Relaxed surfaces of Gd2Ru2Al (Cmce)

Miller indices refer to the conventional cell with roughly a = 6.0 Å, b = 9.7 Å, c = 7.1 Å. A slab's termination, or an adsorbate's site, needn't be the most stable one. Unless it was free, the lattice is the bulk crystal's, which may come from another functional.

A (010) slab (4 Al, 8 Gd and 8 Ru atoms, net moment 56.4 μB), relaxed in RPBE:
20
Lattice="6.0038 0 0 0 7.1256 0 0 0 23.5049" pbc="T T F"
Gd 0 3.964 7.815
Gd 3.002 6.725 7.815
Ru 1.501 1.781 8.64
Ru 4.503 1.781 8.64
Al 3.002 3.623 9.201
Al 0 7.065 9.201
Ru 1.501 5.344 10.08
Ru 4.503 5.344 10.08
Gd 3.002 0.723 10.972
Gd 0 2.84 10.972
Gd 3.002 4.286 12.533
Gd 0 6.402 12.533
Ru 1.501 1.781 13.425
Ru 4.503 1.781 13.425
Al 3.002 0.06 14.304
Al 0 3.503 14.304
Ru 1.501 5.344 14.865
Ru 4.503 5.344 14.865
Gd 0 0.401 15.69
Gd 3.002 3.162 15.69

A (010) slab with N added as an adsorbate (4 Al, 8 Gd, 1 N and 8 Ru atoms, net moment 56.7 μB), relaxed in RPBE with the first 10 atoms held:
21
Lattice="6.0038 0 0 0 7.1256 0 0 0 23.5049" pbc="T T F"
Gd 0 3.964 6.565
Gd 3.002 6.725 6.565
Ru 1.501 1.781 7.39
Ru 4.503 1.781 7.39
Al 3.002 3.623 7.951
Al 0 7.065 7.951
Ru 1.501 5.344 8.83
Ru 4.503 5.344 8.83
Gd 3.002 0.723 9.722
Gd 0 2.84 9.722
Gd 0 6.391 11.255
Gd 3.002 4.148 11.396
Ru 1.421 1.731 12.178
Ru 4.583 1.731 12.178
Al 3.002 7.041 12.814
Al 0 3.615 13.113
Ru 1.566 5.372 13.955
Ru 4.438 5.372 13.955
Gd 0 0.463 14.522
Gd 3.002 2.6 14.503
N 3.002 4.74 15.045

A (010) slab (4 Al, 8 Gd and 8 Ru atoms, net moment 56.7 μB), relaxed in RPBE with the first 10 atoms held:
20
Lattice="6.0038 0 0 0 7.1256 0 0 0 23.5049" pbc="T T F"
Gd 0 3.964 6.565
Gd 3.002 6.725 6.565
Ru 1.501 1.781 7.39
Ru 4.503 1.781 7.39
Al 3.002 3.623 7.951
Al 0 7.065 7.951
Ru 1.501 5.344 8.83
Ru 4.503 5.344 8.83
Gd 3.002 0.723 9.722
Gd 0 2.84 9.722
Gd 3.005 4.294 11.263
Gd 0.004 6.394 11.262
Ru 4.444 1.629 12.203
Ru 1.441 1.932 12.198
Al 2.741 0.079 13.068
Al 5.744 3.484 13.066
Ru 1.373 5.249 13.545
Ru 4.376 5.441 13.54
Gd 5.828 0.371 14.453
Gd 2.828 3.194 14.454
